Relaxed point defects in SrTa2O4 (Pmmn)

Each is one defect in a periodic cell, named by the atoms that it adds and removes. Nearby atoms may have rearranged, and its site needn't be the most stable one. Unless it was free, the lattice is the bulk crystal's, which may come from another functional.

O in place of one Ta atom (O65Sr16Ta31, charge -3, atomic moments summing to 1.4 μB), loosely relaxed in r2SCAN:
112
Lattice="-5.8483 0 10.126 -5.8483 0 -10.126 0 -12.6081 0" pbc="T T T"
O -5.318 -3.156 -8.621
Ta -5.862 -9.457 -8.468
O -4.41 -10.756 -7.628
O -4.41 -8.158 -7.628
O -7.238 -4.467 -7.637
O -7.235 -1.841 -7.637
O -4.19 -4.701 -7.008
O -4.192 -1.607 -7.009
Ta -5.663 -3.154 -6.708
Sr -7.255 -6.236 -6.094
Sr -7.254 -0.071 -6.094
Ta -4.404 -9.457 -5.96
Ta -7.322 -9.457 -5.926
O -5.869 -10.795 -5.084
O -5.869 -8.119 -5.084
O -8.73 -4.495 -5.086
O -8.729 -1.811 -5.086
O -5.829 -4.473 -4.973
O -5.829 -1.834 -4.973
Ta -7.276 -3.153 -4.196
Sr -4.382 -12.583 -4.119
Sr -4.382 -6.332 -4.12
Ta -4.344 -3.153 -4.141
Ta -8.777 -9.457 -3.383
Ta -5.87 -9.457 -3.386
Ta -2.936 -9.457 -3.395
O -7.325 -10.757 -2.556
O -7.325 -8.158 -2.556
O -10.177 -4.449 -2.558
O -7.271 -4.447 -2.551
O -10.177 -1.857 -2.557
O -7.271 -1.86 -2.551
O -4.4 -10.76 -2.532
O -4.4 -8.154 -2.532
O -4.355 -4.488 -2.495
O -4.355 -1.819 -2.495
Ta -8.738 -3.153 -1.667
Ta -5.802 -3.153 -1.683
Ta -2.912 -3.153 -1.692
Sr -1.563 -6.282 -1.094
Sr -1.562 -0.025 -1.093
Sr -7.315 -6.264 -1
Sr -7.315 -0.042 -1.001
Ta -10.256 -9.457 -0.856
Ta -7.334 -9.457 -0.856
Ta -4.404 -9.457 -0.868
Ta -1.472 -9.457 -0.86
O -0.197 -4.599 -0.306
O -0.197 -1.709 -0.304
O -8.612 -4.502 -0.071
O -8.612 -1.804 -0.071
O -8.785 -10.78 -0.027
O -5.865 -10.795 -0.014
O -2.943 -10.788 -0.016
O -0.034 -10.782 -0.032
O -8.785 -8.135 -0.027
O -5.864 -8.119 -0.014
O -2.942 -8.126 -0.016
O -0.033 -8.132 -0.031
O -5.796 -4.491 0.007
O -2.914 -4.478 0
O -5.795 -1.816 0.007
O -2.914 -1.829 0
Ta -7.301 -3.153 0.821
Ta -4.335 -3.153 0.842
Ta -1.329 -3.154 0.76
Sr -4.378 -12.571 1.004
Sr -4.378 -6.343 1.004
Sr -10.344 -5.712 1.076
Sr -10.343 -0.595 1.076
Ta -8.801 -9.457 1.661
Ta -5.877 -9.457 1.681
Ta -2.93 -9.457 1.682
O -7.324 -10.755 2.511
O -4.403 -10.755 2.545
O -1.485 -10.757 2.516
O -7.323 -8.159 2.511
O -4.403 -8.16 2.545
O -1.485 -8.158 2.516
O -4.316 -4.455 2.526
O -7.263 -4.43 2.493
O -7.262 -1.876 2.493
O -4.315 -1.852 2.526
Ta -5.784 -3.153 3.344
Ta -2.835 -3.154 3.333
Ta -8.753 -3.153 3.473
Sr -7.389 -6.23 4.007
Sr -7.388 -0.076 4.008
Ta -7.328 -9.457 4.196
Ta -4.4 -9.457 4.198
O -8.78 -10.793 5.034
O -5.874 -10.803 5.035
O -2.925 -10.801 5.039
O -8.78 -8.122 5.034
O -5.873 -8.112 5.036
O -2.925 -8.114 5.039
O -5.787 -4.5 5.03
O -5.786 -1.806 5.03
O -8.682 -4.475 5.207
O -8.682 -1.83 5.206
Ta -7.247 -3.153 5.923
Ta -4.328 -3.153 5.884
Sr -4.386 -12.569 6.049
Sr -4.386 -6.346 6.049
Ta -5.872 -9.457 6.735
O -7.328 -10.745 7.549
O -7.327 -8.17 7.549
O -7.305 -4.442 7.524
O -7.305 -1.864 7.524
O -4.403 -10.748 7.592
O -4.402 -8.167 7.592
Ta -5.834 -3.153 8.397

O in place of one Ta atom (O65Sr16Ta31, charge -5), loosely relaxed in r2SCAN:
112
Lattice="-5.8483 0 10.126 -5.8483 0 -10.126 0 -12.6081 0" pbc="T T T"
Ta -6.016 -9.457 -8.253
O -7.188 -4.435 -7.701
O -7.187 -1.87 -7.701
O -5.038 -11.029 -7.116
O -5.039 -7.884 -7.116
Ta -5.698 -3.152 -6.853
Sr -7.077 -12.598 -6.241
Sr -7.072 -6.317 -6.245
Ta -7.513 -9.457 -5.827
Ta -4.591 -9.457 -5.821
O -8.644 -4.498 -5.142
O -5.711 -4.482 -5.142
O -8.644 -1.807 -5.141
O -5.709 -1.823 -5.142
O -3.032 -10.818 -4.992
O -3.031 -8.096 -4.992
O -6.071 -10.802 -4.875
O -6.071 -8.112 -4.874
Ta -7.184 -3.153 -4.304
Ta -4.263 -3.153 -4.293
Sr -4.437 -12.508 -4.048
Sr -4.436 -6.406 -4.046
Ta -8.921 -9.457 -3.356
Ta -6.007 -9.457 -3.303
Ta -3.039 -9.457 -3.309
O -7.437 -10.759 -2.574
O -7.436 -8.155 -2.574
O -10.092 -4.445 -2.605
O -7.173 -4.443 -2.646
O -4.258 -4.448 -2.599
O -10.091 -1.861 -2.604
O -7.173 -1.864 -2.645
O -4.257 -1.857 -2.599
O -1.59 -10.76 -2.454
O -1.59 -8.153 -2.454
O -4.513 -10.763 -2.444
O -4.512 -8.151 -2.444
Ta -8.646 -3.153 -1.761
Ta -5.713 -3.153 -1.77
Ta -2.8 -3.153 -1.761
Sr -7.286 -6.275 -1.12
Sr -7.285 -0.031 -1.121
Sr -1.254 -6.271 -0.907
Sr -1.254 -0.034 -0.907
Ta -10.274 -9.456 -0.803
Ta -7.449 -9.457 -0.834
Ta -4.514 -9.457 -0.795
Ta -1.553 -9.457 -0.757
O -8.823 -10.963 -0.431
O -8.823 -7.951 -0.431
O -8.633 -4.465 -0.064
O -5.722 -4.486 -0.072
O -2.816 -4.495 -0.061
O -11.561 -4.444 -0.076
O -11.56 -1.862 -0.076
O -8.633 -1.841 -0.064
O -5.72 -1.821 -0.072
O -2.815 -1.811 -0.061
O -5.971 -10.817 0.022
O -3.018 -10.803 0.04
O -5.97 -8.097 0.022
O -3.018 -8.112 0.041
O -0.127 -10.773 0.084
O -0.128 -8.141 0.084
Ta -10.099 -3.153 0.769
Ta -7.188 -3.153 0.783
Ta -4.259 -3.153 0.769
Ta -1.327 -3.153 0.769
Sr -4.44 -12.511 1.007
Sr -4.44 -6.403 1.009
O -10.003 -9.457 1.194
Sr -9.375 -11.881 1.588
Sr -9.376 -7.033 1.588
Ta -6.11 -9.457 1.724
Ta -3.118 -9.458 1.743
O -10.093 -4.456 2.451
O -7.18 -4.47 2.464
O -4.261 -4.447 2.463
O -10.092 -1.85 2.451
O -4.26 -1.859 2.463
O -7.179 -1.836 2.464
O -7.379 -10.877 2.623
O -4.571 -10.763 2.593
O -1.735 -10.725 2.58
O -4.571 -8.152 2.594
O -1.735 -8.189 2.58
O -7.379 -8.037 2.623
Ta -8.661 -3.153 3.293
Ta -5.716 -3.153 3.301
Ta -2.802 -3.153 3.292
Ta -7.516 -9.457 4.21
Ta -4.567 -9.458 4.241
Sr -7.224 -6.267 4.182
Sr -7.223 -0.039 4.18
O -8.679 -4.485 5.021
O -5.705 -4.486 5.009
O -8.677 -1.821 5.021
O -5.704 -1.82 5.01
O -5.98 -10.809 5.132
O -3.064 -10.808 5.072
O -5.98 -8.105 5.132
O -3.064 -8.107 5.072
Ta -4.245 -3.153 5.828
Ta -7.185 -3.153 5.858
Sr -4.323 -12.529 6.08
Sr -4.321 -6.385 6.078
Ta -6.007 -9.457 6.798
O -7.174 -4.463 7.518
O -7.174 -1.842 7.518
O -4.562 -10.738 7.617
O -4.561 -8.176 7.616
Ta -5.704 -3.153 8.368

O in place of one Ta atom (O65Sr16Ta31, charge -2, atomic moments summing to 0.7 μB), loosely relaxed in r2SCAN:
112
Lattice="-5.8483 0 10.126 -5.8483 0 -10.126 0 -12.6081 0" pbc="T T T"
O -5.326 -3.156 -8.637
Ta -5.864 -9.457 -8.458
O -4.41 -10.761 -7.626
O -4.41 -8.153 -7.626
O -7.244 -4.468 -7.639
O -7.242 -1.839 -7.639
O -4.178 -4.688 -7.043
O -4.179 -1.62 -7.044
Ta -5.666 -3.154 -6.726
Sr -7.271 -6.244 -6.091
Sr -7.271 -0.063 -6.092
Ta -4.404 -9.457 -5.957
Ta -7.325 -9.457 -5.924
O -5.872 -10.794 -5.083
O -5.871 -8.121 -5.083
O -8.737 -4.49 -5.073
O -8.736 -1.817 -5.073
O -5.826 -4.471 -4.991
O -5.825 -1.836 -4.99
Ta -7.267 -3.153 -4.223
Ta -4.344 -3.153 -4.154
Sr -4.383 -12.57 -4.126
Sr -4.382 -6.344 -4.127
Ta -8.781 -9.457 -3.376
Ta -5.868 -9.457 -3.382
Ta -2.937 -9.457 -3.391
O -7.326 -10.758 -2.554
O -7.326 -8.156 -2.554
O -7.259 -4.438 -2.561
O -7.259 -1.869 -2.561
O -4.4 -10.761 -2.528
O -4.399 -8.154 -2.528
O -4.356 -4.488 -2.506
O -10.176 -4.422 -2.491
O -10.176 -1.884 -2.491
O -4.356 -1.818 -2.506
Ta -8.658 -3.153 -1.68
Ta -5.787 -3.153 -1.685
Ta -2.927 -3.153 -1.694
Sr -1.568 -6.289 -1.095
Sr -1.566 -0.018 -1.095
Sr -7.314 -6.276 -0.999
Sr -7.313 -0.031 -0.999
Ta -10.255 -9.457 -0.853
Ta -7.334 -9.457 -0.855
Ta -4.402 -9.457 -0.863
Ta -1.473 -9.457 -0.859
O -8.63 -4.459 -0.101
O -8.63 -1.847 -0.101
O -8.788 -10.785 -0.019
O -5.866 -10.795 -0.01
O -2.941 -10.788 -0.012
O -0.033 -10.787 -0.024
O -8.787 -8.13 -0.019
O -5.865 -8.119 -0.01
O -2.94 -8.127 -0.011
O -0.033 -8.127 -0.024
O -5.799 -4.488 0.009
O -2.911 -4.475 0.002
O -5.799 -1.819 0.009
O -2.91 -1.831 0.002
Ta -7.29 -3.153 0.826
Ta -4.334 -3.153 0.847
Ta -1.337 -3.154 0.774
Sr -4.379 -12.562 1.01
Sr -4.379 -6.353 1.01
Sr -10.349 -5.789 1.072
Sr -10.347 -0.517 1.072
Ta -8.801 -9.457 1.668
Ta -5.874 -9.457 1.688
Ta -2.933 -9.457 1.689
O -7.322 -10.755 2.512
O -1.488 -10.758 2.518
O -7.321 -8.159 2.512
O -1.487 -8.157 2.518
O -4.317 -4.453 2.528
O -7.257 -4.432 2.485
O -7.257 -1.874 2.485
O -4.316 -1.853 2.528
O -4.404 -10.755 2.552
O -4.403 -8.16 2.552
Ta -5.781 -3.153 3.347
Ta -2.839 -3.153 3.338
Ta -8.745 -3.153 3.454
Sr -7.377 -6.238 4.003
Sr -7.376 -0.068 4.003
Ta -7.326 -9.457 4.196
Ta -4.401 -9.457 4.204
O -8.777 -10.793 5.035
O -5.873 -10.804 5.043
O -2.928 -10.801 5.047
O -8.777 -8.122 5.035
O -5.873 -8.111 5.043
O -2.927 -8.114 5.047
O -5.78 -4.494 5.039
O -5.78 -1.812 5.039
O -8.684 -4.466 5.188
O -8.683 -1.84 5.188
Ta -7.252 -3.153 5.895
Ta -4.329 -3.153 5.909
Sr -4.386 -12.566 6.071
Sr -4.387 -6.349 6.072
Ta -5.868 -9.457 6.741
O -7.316 -4.43 7.511
O -7.315 -1.876 7.511
O -7.327 -10.746 7.55
O -4.403 -10.75 7.601
O -7.326 -8.169 7.55
O -4.403 -8.165 7.601
Ta -5.909 -3.153 8.382
O -6.028 -4.57 9.792
O -6.026 -1.738 9.793

O in place of one Ta atom (O65Sr16Ta31, charge -4, atomic moments summing to 0.7 μB), loosely relaxed in r2SCAN:
112
Lattice="-5.8483 0 10.126 -5.8483 0 -10.126 0 -12.6081 0" pbc="T T T"
O -5.322 -3.156 -8.622
Ta -5.861 -9.458 -8.468
O -4.41 -10.754 -7.627
O -4.41 -8.161 -7.627
O -7.237 -4.469 -7.641
O -7.235 -1.839 -7.641
O -4.211 -4.725 -6.986
O -4.214 -1.584 -6.987
Ta -5.646 -3.154 -6.701
Sr -7.24 -6.225 -6.098
Sr -7.238 -0.082 -6.099
Ta -4.404 -9.457 -5.958
Ta -7.323 -9.457 -5.926
O -5.87 -10.794 -5.083
O -5.869 -8.12 -5.083
O -8.726 -4.5 -5.089
O -8.725 -1.806 -5.089
O -5.83 -4.474 -4.965
O -5.829 -1.833 -4.965
Ta -7.275 -3.153 -4.197
Sr -4.381 -12.593 -4.121
Sr -4.381 -6.321 -4.121
Ta -4.34 -3.153 -4.147
Ta -8.778 -9.457 -3.382
Ta -5.869 -9.457 -3.385
Ta -2.938 -9.457 -3.394
O -7.325 -10.756 -2.555
O -7.325 -8.158 -2.555
O -10.183 -4.452 -2.566
O -7.266 -4.457 -2.562
O -10.183 -1.854 -2.566
O -7.266 -1.85 -2.562
O -4.4 -10.761 -2.532
O -4.4 -8.153 -2.532
O -4.358 -4.487 -2.496
O -4.358 -1.819 -2.496
Ta -8.735 -3.153 -1.663
Ta -5.812 -3.153 -1.673
Ta -2.915 -3.153 -1.696
Sr -1.568 -6.274 -1.097
Sr -1.567 -0.032 -1.096
Sr -7.314 -6.25 -0.999
Sr -7.313 -0.056 -0.999
Ta -10.256 -9.457 -0.854
Ta -7.336 -9.457 -0.855
Ta -4.405 -9.457 -0.867
Ta -1.473 -9.457 -0.86
O -0.211 -4.601 -0.304
O -0.21 -1.706 -0.302
O -8.627 -4.506 -0.093
O -8.626 -1.801 -0.093
O -8.785 -10.778 -0.027
O -5.865 -10.793 -0.014
O -2.945 -10.788 -0.015
O -0.035 -10.78 -0.032
O -8.785 -8.136 -0.027
O -5.865 -8.121 -0.013
O -2.944 -8.127 -0.015
O -0.035 -8.135 -0.032
O -5.798 -4.508 0.009
O -2.921 -4.48 -0.005
O -5.798 -1.799 0.009
O -2.92 -1.826 -0.005
Ta -4.347 -3.153 0.836
Ta -1.334 -3.154 0.756
Ta -7.34 -3.153 0.858
Sr -4.382 -12.582 1.007
Sr -4.381 -6.332 1.007
Sr -10.331 -5.649 1.083
Sr -10.33 -0.657 1.082
Ta -8.802 -9.457 1.661
Ta -5.877 -9.457 1.682
Ta -2.932 -9.458 1.683
O -7.325 -10.754 2.514
O -4.404 -10.755 2.545
O -1.486 -10.757 2.516
O -7.324 -8.16 2.514
O -4.404 -8.16 2.545
O -1.485 -8.158 2.516
O -4.301 -4.455 2.522
O -7.219 -4.449 2.507
O -7.218 -1.856 2.506
O -4.3 -1.851 2.522
Ta -5.771 -3.153 3.347
Ta -2.828 -3.154 3.332
Ta -8.717 -3.153 3.43
Sr -7.397 -6.216 4.018
Sr -7.396 -0.09 4.018
Ta -7.327 -9.457 4.196
Ta -4.401 -9.457 4.199
O -8.782 -10.789 5.036
O -5.873 -10.802 5.037
O -2.924 -10.801 5.038
O -8.782 -8.125 5.035
O -5.873 -8.112 5.037
O -2.924 -8.113 5.038
O -5.784 -4.506 5.037
O -5.783 -1.8 5.037
O -8.684 -4.489 5.207
O -8.684 -1.817 5.206
Ta -7.257 -3.153 5.914
Ta -4.327 -3.153 5.881
Sr -4.384 -12.577 6.045
Sr -4.384 -6.338 6.045
Ta -5.871 -9.458 6.735
O -7.328 -10.744 7.55
O -7.327 -8.171 7.55
O -7.311 -4.448 7.517
O -7.311 -1.858 7.517
O -4.403 -10.749 7.591
O -4.403 -8.166 7.591
Ta -5.832 -3.153 8.389
